Relaxed crystal structures

LiV2N3 (P63/mcm), relaxed in r2SCAN:
{"group": "P6_3/mcm", "cell": {"a": 4.869, "c": 9.68}, "sites": [["Li", "4d", "1/3", "2/3", 0], ["V", "2b", 0, 0, 0], ["V", "6g", 0.659, 0, 0.25], ["N", "12k", 0.3213, 0, 0.1268]]}
